Relaxed structures: I4/mmm In(110) on Fm-3m Pd(111)

3 cells of In(110) on 5 of Pd(111), with [001] along [1-21]; the film is strained by +1.1% and −1.8% in the plane and +1.0% along its normal. The learned potential PET-MAD placed the film on the substrate, for up to three pairs of terminations. DFT then relaxed up to 6 Å on each side of the interface, with the rest of the substrate held and the rest of the film rigid, and the same atoms of each slab alone.

The interface (In15Pd30), relaxed in r2SCAN+rVV10:
45
Lattice="0 4.7731 0 -6.8894 -2.3866 0 0 0 35.84" pbc="T T F"
Pd -5.509 -1.591 6.608
Pd -6.887 0.795 6.608
Pd -4.131 0.795 6.608
Pd -1.375 0.795 6.608
Pd -2.753 3.182 6.608
Pd -6.888 -0.799 8.864
Pd -4.133 -0.799 8.864
Pd -5.511 1.588 8.864
Pd -2.755 1.588 8.864
Pd -1.377 3.974 8.864
Pd -5.512 0 11.091
Pd -2.756 0 11.091
Pd 0 0 11.091
Pd -4.134 2.387 11.091
Pd -1.378 2.387 11.091
Pd -5.529 -1.607 13.327
Pd -4.153 0.783 13.313
Pd -1.389 0.784 13.319
Pd -2.77 3.174 13.312
Pd -0.015 3.165 13.329
Pd -2.792 1.576 15.533
Pd -4.173 -0.816 15.55
Pd -5.546 1.563 15.575
Pd -0.038 1.562 15.58
Pd -1.41 3.958 15.56
Pd -2.796 0.059 17.79
Pd -4.154 2.401 17.822
Pd -1.429 2.396 17.832
Pd -5.559 -0.066 17.861
Pd -0.021 4.703 17.868
In -5.151 1.345 20.021
In -0.372 1.355 20.021
In -2.77 3.442 19.97
In -2.75 1.077 22.215
In -5.035 -1.199 22.335
In -0.49 3.576 22.332
In -5.068 1.184 24.703
In -0.475 1.184 24.703
In -2.772 3.57 24.703
In -5.068 -1.209 27.037
In -2.772 1.178 27.037
In -0.475 3.564 27.037
In -5.068 1.183 29.395
In -0.475 1.183 29.395
In -2.771 3.569 29.395

The strained slab of I4/mmm In(110) alone (In15), relaxed in r2SCAN+rVV10:
15
Lattice="0 4.7731 0 -6.8894 -2.3866 0 0 0 22.4" pbc="T T F"
In -5.051 1.196 6.503
In -0.458 1.196 6.503
In -2.754 3.583 6.503
In -5.051 -1.192 8.829
In -2.754 1.194 8.828
In -0.458 3.581 8.829
In -5.05 1.195 11.2
In -0.457 1.195 11.2
In -2.753 3.582 11.2
In -5.05 -1.198 13.535
In -2.753 1.189 13.535
In -0.457 3.576 13.535
In -5.049 1.194 15.893
In -0.457 1.194 15.893
In -2.753 3.58 15.893
